Relaxed point defects in TiTaC2 (P4/mmm)

Each is one defect in a periodic cell, named by the atoms that it adds and removes. Nearby atoms may have rearranged, and its site needn't be the most stable one. Unless it was free, the lattice is the bulk crystal's, which may come from another functional.

S in place of one C atom (C33STa17Ti17), relaxed in r2SCAN:
68
Lattice="3.1152 0 8.7829 6.2303 -6.2303 -4.3915 9.3455 3.1152 0" pbc="T T T"
Ta 10.904 -4.675 -2.199
C 3.117 -3.113 -2.193
C 6.233 -3.117 -2.19
C 9.342 -3.115 -2.195
C 12.462 -3.114 -2.2
C 15.577 -3.113 -2.189
Ta 7.788 -1.557 -2.195
Ta 14.017 -1.56 -2.185
Ta 10.91 -1.546 -2.179
Ta 7.78 -4.669 -1.982
C 10.903 -4.667 -0.051
Ti 6.206 -3.097 0.02
Ti 9.345 -3.066 -0.004
Ti 12.479 -3.097 -0.019
Ti 15.558 -3.133 0.019
C 4.687 -1.581 0.003
C 7.791 -1.553 0.004
C 14.014 -1.558 0.006
C 10.905 -1.549 -0.004
Ti 3.243 -0.121 -0.001
Ti 6.257 0.013 0
Ti 9.344 -0.007 0.001
Ti 12.445 -0.021 0.001
C 7.766 1.537 -0.001
C 10.903 1.554 0.001
Ti 9.22 2.993 -0.003
C 7.788 -4.678 0.051
Ta 10.911 -4.676 1.982
Ta 7.787 -4.671 2.199
C 6.233 -3.113 2.201
C 9.348 -3.116 2.196
C 12.459 -3.118 2.189
C 15.575 -3.116 2.2
Ta 4.683 -1.571 2.204
Ta 10.901 -1.558 2.192
Ta 14.02 -1.551 2.178
Ta 7.778 -1.544 2.187
C 3.113 0.001 2.195
C 6.228 -0.002 2.19
C 9.345 0 2.194
C 12.462 0 2.198
Ta 7.786 1.551 2.214
Ta 10.905 1.558 2.2
C 7.788 -4.672 4.405
S 10.903 -4.673 4.391
Ti 6.204 -3.128 4.391
Ti 15.576 -3.115 4.391
Ti 9.217 -2.994 4.392
Ti 12.586 -2.993 4.394
C 4.67 -1.562 4.388
C 10.903 -1.554 4.391
C 7.774 -1.534 4.389
C 14.04 -1.537 4.392
Ti 3.116 -0.049 4.395
Ti 6.255 -0.018 4.371
Ti 9.361 0.021 4.391
Ti 12.462 0.007 4.391
C 10.902 1.549 4.395
C 7.792 1.558 4.385
Ta 4.672 -1.559 6.587
Ta 7.788 -1.558 6.587
C 3.118 0 6.587
C 6.228 0.001 6.582
C 9.344 -0.002 6.585
C 12.461 0 6.587
Ta 10.896 1.546 6.57
Ta 7.789 1.56 6.577
C 7.788 1.557 8.77
